Relaxed surfaces of CHfTa (P3m1)

Miller indices refer to the conventional cell with roughly a = 3.2 Å, c = 5.1 Å. A slab's termination, or an adsorbate's site, needn't be the most stable one. Unless it was free, the lattice is the bulk crystal's, which may come from another functional.

A (12-33) slab (12 C, 12 Hf and 12 Ta atoms, net moment 1.4 μB), relaxed in r2SCAN with the first 14 atoms held:
36
Lattice="6.0247 0 0 0.8373 8.362 0 0 0 25.3211" pbc="T T F"
C 1.671 0.436 10.718
Ta 0.643 2.349 11.052
Hf 3.654 1.444 11.201
C 2.508 3.368 11.606
Ta 1.48 5.281 11.939
Hf 4.491 4.376 12.088
C 3.346 6.301 12.494
Ta 2.318 8.214 12.827
Hf 5.328 7.309 12.976
C 3.346 0.872 13.382
Ta 2.318 2.784 13.715
Hf 5.328 1.88 13.864
C 4.183 3.804 14.27
Ta 3.155 5.717 14.603
Hf 1.867 6.522 7.734
Ta 5.002 7.28 7.841
C 5.982 0.027 8.049
Hf 1.94 0.994 8.543
Ta 5.062 1.834 8.583
C 0.796 2.95 8.885
Ta 5.85 4.889 9.33
Hf 2.77 3.926 9.432
C 1.676 5.864 9.833
Ta 6.669 7.772 10.237
Hf 3.626 6.869 10.325
Hf 6.216 4.8 14.691
C 5.031 6.748 15.179
Ta 3.181 0.329 15.413
Hf 0.942 7.747 15.805
C 4.982 1.347 16.074
Ta 3.999 3.207 16.277
Hf 0.931 2.319 16.504
C 5.845 4.18 16.921
Ta 4.884 6.005 17.173
Hf 1.78 5.222 17.409
C 6.566 6.849 17.753

A (11-23) slab (9 C, 9 Hf and 9 Ta atoms, net moment 1.6 μB), relaxed in r2SCAN with the first 9 atoms held:
27
Lattice="5.5016 0 0 2.7508 6.9934 0 0 0 24.8832" pbc="T T F"
Hf 7.335 4.731 10.988
C 2.751 2.662 11.232
Ta 3.668 0.695 11.57
Hf 4.585 3.649 12.15
C 5.502 1.58 12.395
Ta 3.668 6.606 12.733
Hf 1.834 2.567 13.313
C 2.751 0.498 13.557
Ta 6.418 5.524 13.896
Hf 1.966 0.969 7.624
C 5.695 5.994 7.833
Ta 6.459 4.061 8.176
Hf 7.412 6.941 8.744
C 2.721 4.786 8.9
Ta 3.624 2.839 9.284
Hf 4.57 5.793 9.765
C 5.495 3.745 10.048
Ta 0.913 1.765 10.39
Hf 4.584 1.454 14.474
C 2.742 6.42 14.768
Ta 3.692 4.497 15.101
Hf 1.852 0.411 15.635
C 5.516 5.355 15.897
Ta 6.322 3.383 16.078
Hf 7.298 6.191 16.757
C 2.569 4.123 16.953
Ta 3.657 2.427 17.066

A (12-33) slab (12 C, 12 Hf and 12 Ta atoms, net moment 2.9 μB), relaxed in r2SCAN with the first 14 atoms held:
36
Lattice="6.0247 0 0 0.8373 8.362 0 0 0 25.2492" pbc="T T F"
Hf 3.654 1.444 10.646
C 2.508 3.368 11.052
Ta 1.48 5.281 11.385
Hf 4.491 4.376 11.534
C 3.346 6.301 11.939
Ta 2.318 8.214 12.273
Hf 5.328 7.309 12.422
C 3.346 0.872 12.827
Ta 2.318 2.784 13.161
Hf 5.328 1.88 13.31
C 4.183 3.804 13.715
Ta 3.155 5.717 14.049
Hf 6.166 4.812 14.198
C 5.02 6.737 14.603
C 5.984 0.288 7.638
Hf 1.89 1.12 8.012
Ta 5.044 1.955 8.068
C 0.831 2.995 8.365
Hf 2.784 3.966 8.893
Ta 5.913 4.803 8.931
C 1.679 5.858 9.243
Ta 6.716 7.776 9.52
Hf 3.63 6.852 9.803
C 1.683 0.426 10.116
Ta 0.642 2.344 10.575
Ta 3.158 0.293 14.937
Hf 1.023 7.742 15.029
C 5.026 1.312 15.472
Ta 4.019 3.254 15.772
Hf 0.948 2.291 16.016
C 5.828 4.24 16.436
Ta 4.847 6.169 16.631
Hf 1.771 5.272 16.838
C 6.707 7.157 17.28
Ta 4.825 0.573 17.435
Hf 2.729 8.157 17.598

A (11-23) slab (18 C, 18 Hf and 18 Ta atoms, net moment 3.2 μB), relaxed in r2SCAN with the first 20 atoms held:
54
Lattice="5.5016 0 0 0 13.9868 0 0 0 25.4631" pbc="T T F"
Hf 1.834 4.731 10.988
Hf 4.585 11.724 10.988
C 2.751 2.662 11.232
C 0 9.656 11.232
Ta 3.668 0.695 11.57
Ta 0.917 7.688 11.57
Hf 4.585 3.649 12.15
Hf 1.834 10.642 12.15
C 0 1.58 12.395
C 2.751 8.574 12.395
Ta 3.668 6.606 12.733
Ta 0.917 13.6 12.733
Hf 1.834 2.567 13.313
Hf 4.585 9.56 13.313
C 2.751 0.498 13.557
C 0 7.492 13.557
Ta 0.917 5.524 13.896
Ta 3.668 12.518 13.896
Hf 4.585 1.485 14.475
Hf 1.834 8.478 14.475
Hf 1.962 0.954 7.634
C 0.297 5.739 7.839
C 2.952 12.961 7.823
Ta 1.012 3.924 8.174
Ta 3.683 11.086 8.195
Hf 1.853 6.863 8.611
Hf 4.661 13.94 8.754
C 2.752 4.77 8.897
C 5.472 11.785 8.89
Ta 3.659 2.832 9.299
Ta 0.877 9.87 9.344
Hf 4.622 5.811 9.666
Hf 1.815 12.795 9.767
C 2.72 10.735 10.041
C 0 3.749 10.054
Ta 0.923 1.75 10.4
Ta 3.632 8.768 10.429
C 5.497 13.411 14.711
C 2.745 6.422 14.761
Ta 0.953 11.465 14.988
Ta 3.696 4.484 15.102
Hf 4.603 7.389 15.631
Hf 1.837 0.415 15.655
C 0.018 5.353 15.9
C 2.766 12.354 15.861
Ta 0.816 3.37 16.089
Ta 3.658 10.394 16.147
Hf 4.609 13.251 16.747
Hf 1.803 6.174 16.752
C 2.578 4.113 16.949
C 5.465 11.215 17.034
Ta 3.618 2.391 17.083
Ta 1.045 9.398 17.068
Hf 1.809 12.078 17.82

A (20-21) slab (8 C, 8 Hf and 8 Ta atoms, net moment 2.8 μB), relaxed in r2SCAN with the first 9 atoms held:
24
Lattice="3.1763 0 0 1.5882 10.6017 0 0 0 25.4974" pbc="T T F"
Hf 3.176 10.234 11.263
C 3.176 3.512 11.356
Ta 1.588 7.526 11.485
Hf 1.588 4.576 12.591
C 3.176 8.456 12.684
Ta 3.176 1.868 12.813
Hf 1.588 9.52 13.92
C 1.588 2.799 14.013
Ta 3.176 6.812 14.141
Ta 3.176 3.156 7.723
C 1.588 4.181 8.628
Hf 3.176 0.337 8.651
Ta 3.176 8.29 8.976
Hf 3.176 5.288 9.854
C 1.588 9.178 10.058
Ta 1.588 2.543 10.182
Hf 3.176 3.879 15.264
Ta 1.588 1.19 15.445
C 1.588 7.738 15.392
Hf 3.176 8.719 16.558
C 3.176 1.994 16.727
Ta 1.588 6.128 16.887
Hf 1.588 3.034 17.789
C 3.176 7.026 17.784

A (10-11) slab (5 C, 5 Hf and 5 Ta atoms, net moment 0.9 μB), relaxed in r2SCAN with the first 6 atoms held:
15
Lattice="3.1763 0 0 1.5882 5.8116 0 0 0 26.0728" pbc="T T F"
C 3.176 1.902 11.303
Ta 1.588 5.78 12.346
Hf 1.588 2.655 12.749
C 1.588 0.6 13.727
Ta 3.176 4.478 14.769
Hf 3.176 1.353 15.172
Ta 3.176 2.617 7.646
Hf 1.588 5.335 7.974
C 1.588 3.24 8.904
Ta 1.588 1.271 9.914
Hf 3.176 3.967 10.338
C 1.588 5.087 16.202
Ta 1.588 3.185 17.277
Hf 3.176 5.77 17.567
C 3.176 3.835 18.368

A (11-22) slab (8 C, 8 Hf and 8 Ta atoms, net moment 1.2 μB), relaxed in r2SCAN with the first 9 atoms held:
24
Lattice="5.5016 0 0 0 6.0247 0 0 0 25.0854" pbc="T T F"
C 2.751 3.509 10.838
Ta 3.668 1.644 11.55
Hf 4.585 4.654 11.549
C 0 2.672 12.187
Ta 0.917 0.807 12.899
Hf 1.834 3.817 12.898
C 2.751 1.834 13.537
Hf 4.585 2.98 14.248
Ta 3.668 5.994 14.249
Hf 1.808 1.226 7.649
Ta 1.013 4.177 7.689
C 2.735 5.214 8.126
Hf 4.595 0.306 8.838
Ta 3.635 3.361 8.908
C 5.495 4.371 9.516
Ta 0.902 2.489 10.202
Hf 1.808 5.54 10.264
C 5.498 1.017 14.944
Hf 1.848 2.125 15.555
Ta 0.898 5.213 15.672
C 2.737 0.185 16.276
Ta 3.677 4.391 16.761
Hf 4.507 1.238 16.929
C 5.281 5.321 17.405

A (10-10) slab (4 C, 4 Hf and 4 Ta atoms, net moment 1.7 μB), relaxed in r2SCAN with the first 4 atoms held:
12
Lattice="3.1763 0 0 0 5.1193 0 0 0 25.0862" pbc="T T F"
C 0 5.115 11.168
Hf 1.588 1.344 12.085
Ta 0 3.905 13.002
C 1.588 5.115 13.918
Ta 0 3.858 7.763
C 1.588 5.058 8.356
Hf 0 1.304 9.28
Ta 1.588 3.879 10.3
Hf 0 1.366 14.836
Ta 1.588 3.921 15.73
C 0 5.061 16.738
Hf 1.588 1.233 17.475

A (21-33) slab (12 C, 12 Hf and 12 Ta atoms, net moment 3 μB), relaxed in r2SCAN with the first 15 atoms held:
36
Lattice="6.0247 0 0 -0.8373 8.362 0 0 0 25.692" pbc="T T F"
Ta -0.031 3.013 11.052
C 0.997 6.736 11.089
Hf 2.98 2.108 11.198
Ta 5.157 5.946 11.939
C 0.997 1.306 11.977
Hf 2.143 5.041 12.086
Ta 5.157 0.516 12.827
C 0.16 4.239 12.865
Hf 1.305 7.973 12.974
Ta 4.319 3.449 13.715
C -0.677 7.171 13.753
Hf 1.305 2.544 13.862
C 5.347 1.742 14.641
Ta 3.482 6.381 14.603
Hf 0.468 5.476 14.75
Ta 1.659 7.996 7.705
Hf 4.715 7.19 7.786
C 2.694 6.319 8.404
Ta 1.657 2.485 8.537
Hf 4.725 1.646 8.601
Ta 0.84 5.557 9.313
C 2.712 0.877 9.371
Hf 3.811 4.617 9.403
Ta 0.8 0.081 10.177
C 1.827 3.801 10.185
Hf 3.015 7.558 10.369
Hf 0.449 0.015 15.588
Ta 3.522 0.953 15.567
C 4.516 4.677 15.591
C 3.689 7.604 16.448
Hf 5.584 2.977 16.482
Ta 2.688 3.911 16.469
C 3.684 2.266 17.086
Ta 1.866 6.758 17.101
Hf 4.753 5.993 17.391
C 2.827 5.307 18.004

A (30-32) slab (12 C, 12 Hf and 12 Ta atoms, net moment 3.8 μB), relaxed in r2SCAN with the first 15 atoms held:
36
Lattice="3.1763 0 0 0 16.3136 0 0 0 25.7665" pbc="T T F"
Ta 0 12.697 10.953
Hf 1.588 15.414 10.952
C 0 2.96 11.361
Ta 1.588 6.95 11.816
Hf 0 9.667 11.815
C 1.588 13.527 12.224
Ta 0 1.203 12.679
Hf 1.588 3.92 12.679
C 0 7.78 13.087
Ta 1.588 11.769 13.542
Hf 0 14.486 13.542
C 1.588 2.032 13.95
Ta 0 6.022 14.406
Hf 1.588 8.739 14.405
C 0 12.599 14.814
Ta 0 2.901 7.713
Hf 0 0.017 8.407
Ta 1.588 13.644 8.506
C 1.588 3.849 8.7
Hf 1.588 10.654 9.284
Ta 0 7.951 9.378
C 0 14.453 9.663
Hf 0 4.856 10.01
Ta 1.588 2.087 10.113
C 1.588 8.744 10.52
Ta 1.588 0.311 15.246
Hf 0 3 15.284
C 1.588 6.835 15.725
Hf 1.588 13.488 16.083
Ta 0 10.887 16.198
C 0 1.008 16.591
Hf 0 7.707 16.98
Ta 1.588 5.099 17.077
C 1.588 11.708 17.171
Hf 1.588 1.954 17.735
C 0 5.906 18.055

A (02-21) slab (8 C, 8 Hf and 8 Ta atoms, net moment 3.1 μB), relaxed in r2SCAN with the first 10 atoms held:
24
Lattice="3.1763 0 0 -1.5882 10.6017 0 0 0 25.4054" pbc="T T F"
C 0 6.367 10.728
Hf 1.588 7.907 11.264
Ta 1.588 0.017 11.485
C 0 1.423 12.057
Hf 1.588 2.963 12.592
Ta 0 5.675 12.813
C 1.588 7.081 13.385
Hf 0 8.621 13.921
Ta 0 0.731 14.141
C 1.588 2.137 14.713
Ta 0 4.328 7.761
C 1.588 5.674 7.989
Hf 0 7.149 8.621
Ta 1.588 9.9 9.025
C 1.588 0.638 9.338
Hf 0 2.196 9.883
Ta 1.588 4.942 10.192
Hf 0 3.701 15.249
Ta 1.588 6.418 15.458
C 0 7.795 16.079
Hf 1.588 9.297 16.537
Ta 1.588 1.454 16.718
C 0 2.746 17.459
Hf 1.588 4.204 17.847

A (10-13) slab (8 C, 8 Hf and 8 Ta atoms, net moment 0.5 μB), relaxed in r2SCAN with the first 12 atoms held:
24
Lattice="3.1763 0 0 1.5882 9.7113 0 0 0 25.3905" pbc="T T F"
Ta 1.588 5.537 10.4
C 1.588 7.733 10.461
Hf 3.176 0.29 10.64
Ta 3.176 3.199 11.85
C 3.176 5.395 11.912
Hf 3.176 7.664 12.09
Ta 1.588 0.861 13.3
C 1.588 3.058 13.362
Hf 1.588 5.326 13.54
C 3.176 0.72 14.812
Ta 1.588 8.235 14.75
Hf 3.176 2.989 14.99
Ta 3.176 0.691 7.63
C 3.176 2.704 7.712
Hf 3.176 4.899 7.86
C 1.588 0.361 8.996
Ta 3.176 7.878 9.001
Hf 1.588 2.657 9.243
Ta 3.176 5.93 16.128
C 3.176 8.106 16.294
Hf 1.588 0.651 16.412
Ta 1.588 3.739 17.419
C 1.588 5.745 17.542
Hf 1.588 7.874 17.828

A (30-31) slab (12 C, 12 Hf and 12 Ta atoms, net moment 4.4 μB), relaxed in r2SCAN with the first 15 atoms held:
36
Lattice="3.1763 0 0 1.5882 15.6024 0 0 0 26.2817" pbc="T T F"
Ta 1.588 8.075 11.11
C 3.176 4.065 11.324
Hf 1.588 0.191 11.561
Ta 1.588 13.114 12.013
C 3.176 9.104 12.226
Hf 1.588 5.23 12.464
Ta 3.176 2.551 12.915
C 3.176 14.143 13.129
Hf 1.588 10.269 13.366
Ta 3.176 7.59 13.818
C 1.588 3.58 14.031
Hf 1.588 15.308 14.269
Ta 3.176 12.629 14.721
C 1.588 8.619 14.934
Hf 3.176 4.745 15.171
Ta 3.176 3.374 7.731
C 1.588 4.473 8.545
Ta 3.176 8.51 8.649
Hf 3.176 0.658 8.892
C 1.588 9.602 9.431
Ta 3.176 13.66 9.448
Hf 3.176 5.67 9.669
Ta 1.588 2.988 10.24
C 1.588 14.636 10.451
Hf 3.176 10.779 10.601
Ta 1.588 2.091 15.598
C 1.588 13.655 15.889
Hf 3.176 9.799 16.087
Ta 1.588 7.116 16.495
C 3.176 3.01 16.811
Hf 3.176 14.732 16.966
Ta 1.588 12.178 17.517
Hf 1.588 4.159 17.749
C 3.176 8.046 17.688
C 3.176 13.15 18.333
Hf 1.588 9.168 18.67

A (03-31) slab (12 C, 12 Hf and 12 Ta atoms, net moment 4.9 μB), relaxed in r2SCAN with the first 15 atoms held:
36
Lattice="3.1763 0 0 -1.5882 15.6024 0 0 0 26.2824" pbc="T T F"
C 0 6.005 10.897
Ta 0 15.216 11.11
Hf 1.588 7.493 11.562
C 0 0.966 11.8
Ta 0 10.177 12.013
Hf 1.588 2.454 12.464
C 1.588 11.529 12.702
Ta 0 5.137 12.915
Hf 0 13.017 13.367
C 1.588 6.49 13.605
Ta 0 0.098 13.818
Hf 0 7.978 14.27
C 1.588 1.451 14.507
Ta 1.588 10.662 14.721
Hf 0 2.939 15.172
Ta 0 4.223 7.763
C 1.588 5.545 8.111
Ta 1.588 14.758 8.643
Hf 0 6.963 8.864
C 1.588 0.447 9.01
Ta 1.588 9.669 9.5
Hf 0 1.944 9.7
C 0 10.976 9.927
Ta 1.588 4.635 10.244
Hf 1.588 12.489 10.601
C 0 12.027 15.371
Ta 1.588 5.649 15.605
Hf 1.588 13.519 16.072
C 0 6.969 16.349
Ta 1.588 0.585 16.512
Hf 1.588 8.421 16.939
C 0 1.883 17.291
Ta 0 11.154 17.322
Hf 1.588 3.289 17.789
C 1.588 12.371 18.186
Hf 0 13.785 18.704

A (21-33) slab (12 C, 12 Hf and 12 Ta atoms, net moment 3 μB), relaxed in r2SCAN with the first 12 atoms held:
36
Lattice="6.0247 0 0 -0.8373 8.362 0 0 0 24.9136" pbc="T T F"
Ta -0.031 3.013 11.052
C 0.997 6.736 11.089
Hf 2.98 2.108 11.198
Ta 5.157 5.946 11.939
C 0.997 1.306 11.977
Hf 2.143 5.041 12.086
Ta 5.157 0.516 12.827
C 0.16 4.239 12.865
Hf 1.305 7.973 12.974
Ta 4.319 3.449 13.715
C -0.677 7.171 13.753
Hf 1.305 2.544 13.862
C 3.348 3.12 7.663
Ta 1.642 7.967 7.693
Hf 4.758 7.175 7.784
Hf 4.641 1.626 8.447
C 2.659 6.357 8.405
Ta 1.679 2.482 8.485
Hf 3.788 4.582 9.201
Ta 0.813 5.586 9.325
C 2.704 0.858 9.368
C 1.836 3.805 10.146
Ta 0.788 0.076 10.19
Hf 3.034 7.554 10.368
Ta 3.451 6.357 14.539
C 5.351 1.742 14.709
Hf 0.436 5.477 14.725
C 4.504 4.683 15.515
Ta 3.516 0.951 15.622
Hf -0.399 8.344 15.612
Ta 2.651 3.945 16.323
C 3.655 7.579 16.424
Hf 5.568 3.032 16.498
Ta 1.806 6.638 16.961
C 3.627 2.366 17.104
Hf 4.716 5.954 17.313
